Relaxed structures: Pnnm In4Te3(010) on F-43m YPtSb(110)

1 cell of In4Te3(010) on 2 of YPtSb(110), with [001] along [1-10]; the film is strained by +4.3% and +2.3% in the plane and −3.9% along its normal. The learned potential PET-MAD placed the film on the substrate, for up to three pairs of terminations. DFT then relaxed up to 6 Å on each side of the interface, with the rest of the substrate held and the rest of the film rigid, and the same atoms of each slab alone.

The interface (24 In, 20 Pt, 20 Sb, 18 Te and 20 Y atoms), relaxed in r2SCAN+rVV10:
102
Lattice="4.6425 0 0 0 13.131 0 0 0 61.44" pbc="T T F"
Sb 2.32 6.561 6.681
Sb 2.32 13.127 6.681
Y 2.323 3.272 6.782
Y 2.323 9.838 6.782
Pt 0.002 4.957 6.976
Pt 0.002 11.523 6.976
Y 0 0.022 9.105
Pt 2.319 1.679 9.086
Sb 4.642 3.266 9.111
Y 0 6.588 9.105
Pt 2.319 8.244 9.086
Sb 4.642 9.832 9.111
Sb 2.321 0 11.423
Y 2.321 3.283 11.423
Pt 0 4.924 11.423
Sb 2.321 6.566 11.423
Y 2.321 9.848 11.423
Pt 0 11.49 11.423
Y 0 0 13.745
Pt 2.321 1.641 13.745
Sb 0 3.283 13.745
Y 0 6.566 13.745
Pt 2.321 8.207 13.745
Sb 0 9.848 13.745
Sb 2.321 0 16.066
Y 2.321 3.283 16.066
Pt 0 4.924 16.066
Sb 2.321 6.566 16.066
Y 2.321 9.848 16.066
Pt 0 11.49 16.066
Y 0 0 18.387
Pt 2.321 1.641 18.387
Sb 0 3.283 18.387
Y 0 6.566 18.387
Pt 2.321 8.207 18.387
Sb 0 9.848 18.387
Sb 2.321 0 20.708
Y 2.321 3.283 20.708
Pt 0 4.924 20.708
Sb 2.321 6.566 20.708
Y 2.321 9.848 20.708
Pt 0 11.49 20.708
Y 0 0 23.03
Pt 2.321 1.641 23.03
Sb 0 3.283 23.03
Y 0 6.566 23.03
Pt 2.321 8.207 23.03
Sb 0 9.848 23.03
Y 2.32 9.844 25.338
Pt 4.641 11.522 25.308
Sb 2.32 13.111 25.331
Y 2.321 3.279 25.387
Pt 4.642 4.983 25.384
Sb 2.321 6.522 25.375
Pt 2.319 1.607 27.496
Pt 2.321 8.129 27.558
Sb 4.64 9.839 27.606
Y 4.64 13.084 27.662
Sb 4.641 3.255 27.793
Y 4.642 6.447 27.765
Te 2.316 12.643 29.82
In 2.311 9.494 29.875
In 4.637 12.799 31.653
Te 4.632 10.014 32.297
In 4.629 1.329 33.895
Te 4.629 6.402 34.098
In 2.31 10.165 34.137
Te 2.308 12.938 35.036
In 4.629 3.841 35.24
In 2.308 7.668 35.48
Te 2.308 3.562 37.001
Te 4.626 10.162 37.253
In 4.631 0.195 37.395
In 2.305 6.316 37.944
In 2.306 10.078 38.971
In 4.632 3.068 39.508
Te 4.627 6.234 39.656
Te 2.306 12.83 39.924
In 2.307 8.501 41.277
In 4.628 12.678 41.716
Te 2.309 3.375 41.881
Te 4.627 9.945 42.615
In 2.31 6.109 42.782
In 4.629 1.946 43.22
Te 4.631 6.259 44.571
Te 2.312 12.796 44.844
In 2.306 9.631 44.989
In 4.633 3.509 45.531
In 4.632 12.877 46.555
In 2.309 6.756 47.09
Te 2.311 3.592 47.245
Te 4.631 10.131 47.507
In 4.638 1.091 49.003
In 2.307 10.373 49.306
Te 4.63 6.481 49.431
In 4.636 3.684 50.15
Te 2.316 13.013 50.386
In 2.309 7.885 50.729
Te 2.312 3.634 52.057
In 2.308 6.377 53.081
In 4.631 3.238 54.335
Te 4.628 6.338 54.761

The strained slab of Pnnm In4Te3(010) alone (24 In and 18 Te atoms), relaxed in r2SCAN+rVV10:
42
Lattice="4.6425 0 0 0 13.131 0 0 0 38.4" pbc="T T F"
Te 2.293 12.856 6.693
In 2.293 9.796 7.054
In 4.614 12.889 8.374
Te 4.615 10.14 9.363
In 4.615 1.279 10.715
Te 4.616 6.371 11.072
In 2.294 10.207 11.252
Te 2.293 12.982 11.993
In 4.615 3.753 12.162
In 2.296 7.617 12.43
Te 2.295 3.53 13.953
Te 4.613 10.129 14.204
In 4.618 0.162 14.346
In 2.292 6.283 14.895
In 2.293 10.045 15.922
In 4.619 3.036 16.459
Te 4.613 6.202 16.607
Te 2.293 12.797 16.875
In 2.293 8.468 18.228
In 4.615 12.646 18.667
Te 2.296 3.342 18.832
Te 4.614 9.912 19.566
In 2.297 6.076 19.733
In 4.616 1.913 20.171
Te 4.618 6.227 21.522
Te 2.299 12.763 21.795
In 2.293 9.599 21.941
In 4.62 3.476 22.482
In 4.619 12.845 23.506
In 2.296 6.723 24.042
Te 2.298 3.559 24.197
Te 4.618 10.098 24.458
In 4.625 1.059 25.954
In 2.294 10.34 26.257
Te 4.617 6.448 26.382
In 4.623 3.652 27.101
Te 2.303 12.98 27.337
In 2.296 7.852 27.68
Te 2.299 3.602 29.008
In 2.295 6.344 30.032
In 4.618 3.206 31.286
Te 4.615 6.305 31.712
